Relaxed point defects in TaV3C (Pnma)

Each is one defect in a periodic cell, named by the atoms that it adds and removes. Nearby atoms may have rearranged, and its site needn't be the most stable one. Unless it was free, the lattice is the bulk crystal's, which may come from another functional.

One interstitial C atom (C17Ta16V48), relaxed in r2SCAN with the lattice free:
81
Lattice="7.7391 6.1264 -0.0331 -7.7391 6.1264 0.0331 -0.0442 -6.1264 10.2936" pbc="T T T"
Ta 1.306 3.834 0.182
Ta -6.425 6.888 0.211
Ta 1.314 6.907 0.178
Ta 1.318 9.961 0.166
V -3.518 3.834 0.817
V 4.215 3.834 0.806
V -3.518 6.891 0.827
V 4.221 6.904 0.794
C 2.748 2.3 1.311
C -4.989 5.362 1.337
C 2.748 5.369 1.311
C 2.751 8.433 1.304
V -1.189 0.755 2.213
V -1.17 3.834 2.186
V -1.189 6.914 2.213
V -1.199 9.961 2.23
V 0.761 -0.77 2.379
V 0.768 2.29 2.372
V 0.768 5.379 2.372
V 0.761 8.439 2.379
V -3.105 2.298 2.713
V 4.627 2.302 2.7
V -3.105 5.371 2.713
V 4.627 5.367 2.7
V 2.675 0.765 2.876
V -5.068 3.834 2.896
V 2.673 3.834 2.878
V 2.675 6.904 2.876
C -1.074 2.281 3.742
C -1.074 5.388 3.742
C -1.117 -0.766 3.793
C -1.117 8.435 3.793
V 0.357 0.76 4.3
V -7.377 3.834 4.347
V 0.384 3.834 4.277
V 0.357 6.909 4.3
Ta -2.416 3.834 4.787
Ta -2.544 0.758 4.914
Ta 5.169 3.834 4.906
Ta -2.544 6.91 4.914
Ta 2.547 2.292 5.318
Ta 2.547 5.377 5.318
Ta 2.54 -0.784 5.384
Ta -5.199 2.327 5.417
V -0.395 -0.759 5.946
V -0.372 2.308 5.936
V 7.344 2.301 5.913
V -0.372 5.361 5.936
C -3.826 3.834 6.254
C 1.096 3.834 6.446
C 0.998 -2.292 6.523
C 1.076 0.773 6.452
C 1.076 6.896 6.452
V 5.023 2.294 7.344
V -2.772 2.384 7.35
V -2.772 5.285 7.35
V -2.717 -0.752 7.377
V 3.054 0.776 7.54
V 3.075 3.834 7.516
V -4.685 0.767 7.573
V 2.823 -2.292 7.8
V -0.838 -2.292 7.876
V -0.821 0.798 7.856
V -0.794 3.834 7.871
V -0.821 6.871 7.856
V 1.155 2.306 8.018
V 1.155 5.363 8.018
V 1.075 -3.88 8.057
V 1.075 -0.704 8.057
C -2.801 -2.292 8.943
C -2.796 0.786 8.934
C 4.944 0.757 8.901
C -2.782 3.834 9.009
V 3.478 2.299 9.43
V -4.261 -0.757 9.463
V 3.486 -0.73 9.471
V -4.254 2.273 9.505
Ta 6.381 -0.765 10.048
Ta -1.366 -3.829 10.073
Ta -1.366 -0.755 10.073
Ta -1.359 2.307 10.081
